Relaxed structures from a DFT study of Nb on Ga's site in GaN (P63mc)

They can include metastable forms, forms that only their symmetry keeps from distorting, and reference structures, such as a clean host or a free molecule. Many lattices were held, and may come from another functional. Learned potentials proposed many of the starting structures, and made any amorphous part.

A supercell with the defect (77 Ga, 78 N and 1 Nb atoms, charge +2), relaxed in r2SCAN:
156
Lattice="11.1438 -2.7574 5.1846 -1.592 -8.2721 10.3692 6.3679 -5.5148 -10.3692" pbc="T T T"
N 7.959 -6.436 -8.418
Ga 6.367 -7.362 -7.767
N 6.368 -7.35 -5.823
N 9.548 -7.353 -5.825
N 12.727 -7.358 -5.828
N 4.78 -4.594 -5.828
Ga 6.376 -9.19 -5.193
Ga 4.776 -6.438 -5.18
Ga 7.96 -6.437 -5.18
Ga 11.131 -6.433 -5.181
N 6.375 -9.186 -3.23
N 9.553 -9.19 -3.232
N 12.737 -9.191 -3.232
N 15.919 -9.194 -3.233
N 4.776 -6.433 -3.232
N 7.961 -6.431 -3.233
N 11.143 -6.433 -3.233
N 3.185 -3.68 -3.233
N 6.368 -3.677 -3.235
Ga 4.776 -10.082 -2.664
Ga 7.97 -10.105 -2.6
Ga 11.143 -10.11 -2.593
Ga 14.315 -10.12 -2.587
Ga 9.55 -7.352 -2.593
Ga 12.72 -7.358 -2.587
Ga 15.867 -7.382 -2.567
Ga 6.37 -7.341 -2.599
Ga 4.778 -4.594 -2.594
Ga 7.959 -4.593 -2.592
N 6.38 -12.874 -0.64
N 4.775 -10.097 -0.64
N 7.961 -10.11 -0.641
N 11.145 -10.111 -0.64
N 14.329 -10.107 -0.639
N 9.551 -7.351 -0.641
N 12.737 -7.352 -0.639
N 3.184 -7.343 -0.643
N 6.369 -7.345 -0.644
N 4.78 -4.596 -0.642
N 7.959 -4.594 -0.641
N 11.145 -4.598 -0.638
N 3.193 -1.842 -0.644
Nb 4.776 -11.949 -0.036
Ga 8.03 -11.926 0.014
Ga 11.156 -11.945 -0.001
Ga 14.324 -11.945 -0.009
Ga 9.568 -9.182 0.002
Ga 12.736 -9.189 0.001
Ga 6.423 -9.144 0.014
Ga 4.778 -6.426 0.004
Ga 7.968 -6.425 -0.001
Ga 11.144 -6.436 0
Ga 14.323 -6.434 0.005
Ga 3.191 -3.688 -0.001
Ga 6.369 -3.678 0
Ga 9.552 -3.684 -0.011
Ga 1.609 -0.99 0.015
N 4.776 -11.949 1.912
N 9.548 -14.705 1.953
N 7.962 -11.947 1.951
N 11.143 -11.947 1.952
N 14.321 -11.943 1.955
N 3.181 -9.191 1.952
N 6.371 -9.192 1.951
N 9.55 -9.192 1.952
N 12.733 -9.19 1.953
N 1.59 -6.434 1.954
N 4.776 -6.436 1.953
N 7.961 -6.437 1.951
N 11.143 -6.436 1.953
N 3.183 -3.679 1.95
N 6.366 -3.678 1.952
N 9.55 -3.685 1.955
Ga 6.42 -12.898 2.619
Ga 9.564 -12.872 2.597
Ga 12.728 -12.862 2.587
Ga 4.776 -10.051 2.618
Ga 7.971 -10.105 2.605
Ga 11.144 -10.107 2.593
Ga 14.324 -10.097 2.586
Ga 9.553 -7.353 2.593
Ga 12.735 -7.353 2.591
Ga 3.181 -7.338 2.598
Ga 6.371 -7.34 2.598
Ga 1.592 -4.595 2.593
Ga 4.774 -4.596 2.592
Ga 7.95 -4.602 2.586
Ga 11.143 -4.605 2.586
Ga 3.193 -1.85 2.597
Ga 6.359 -1.845 2.586
N 14.314 -15.631 4.544
N 6.366 -12.865 4.542
N 9.55 -12.868 4.546
N 12.734 -12.866 4.545
N 1.595 -10.113 4.547
N 4.777 -10.114 4.542
N 7.96 -10.11 4.549
N 11.144 -10.107 4.546
N 3.187 -7.355 4.546
N 6.366 -7.357 4.546
N 9.55 -7.353 4.546
N 12.737 -7.349 4.544
N 1.595 -4.595 4.546
N 4.775 -4.597 4.544
N 7.951 -4.601 4.542
N 11.144 -4.595 4.545
Ga 12.664 -14.684 5.2
Ga 4.777 -11.949 5.19
Ga 7.962 -11.944 5.193
Ga 11.128 -11.937 5.19
Ga 14.273 -11.899 5.199
Ga 3.181 -9.189 5.189
Ga 6.373 -9.19 5.194
Ga 9.552 -9.19 5.192
Ga 12.728 -9.182 5.186
Ga 11.143 -6.451 5.187
Ga 1.599 -6.431 5.176
Ga 4.777 -6.434 5.186
Ga 7.956 -6.446 5.188
Ga 3.186 -3.677 5.184
Ga 6.358 -3.683 5.189
Ga 9.535 -3.747 5.199
N 12.733 -14.704 7.136
N 7.959 -11.948 7.141
N 11.144 -11.949 7.14
N 3.186 -9.193 7.137
N 6.368 -9.193 7.141
N 9.552 -9.191 7.145
N 1.6 -6.431 7.14
N 4.779 -6.433 7.137
N 7.961 -6.436 7.14
N 11.143 -6.433 7.139
Ga 0.025 -7.368 7.704
Ga 9.548 -12.868 7.777
Ga 12.726 -12.863 7.788
Ga 1.602 -10.119 7.771
Ga 4.778 -10.113 7.777
Ga 7.96 -10.11 7.78
Ga 11.142 -10.109 7.78
Ga 3.197 -7.356 7.77
Ga 6.368 -7.355 7.776
Ga 9.551 -7.354 7.78
N 4.776 -10.111 9.73
N 7.96 -10.11 9.741
N 11.146 -10.111 9.742
N 3.192 -7.358 9.726
N 6.37 -7.353 9.73
N 9.554 -7.351 9.741
Ga 11.143 -11.957 10.361
Ga 3.191 -9.196 10.372
Ga 6.362 -9.189 10.359
Ga 9.553 -9.191 10.356
N 11.145 -11.958 12.325
N 6.359 -9.188 12.324
N 9.552 -9.192 12.352
Ga 7.934 -10.125 12.889
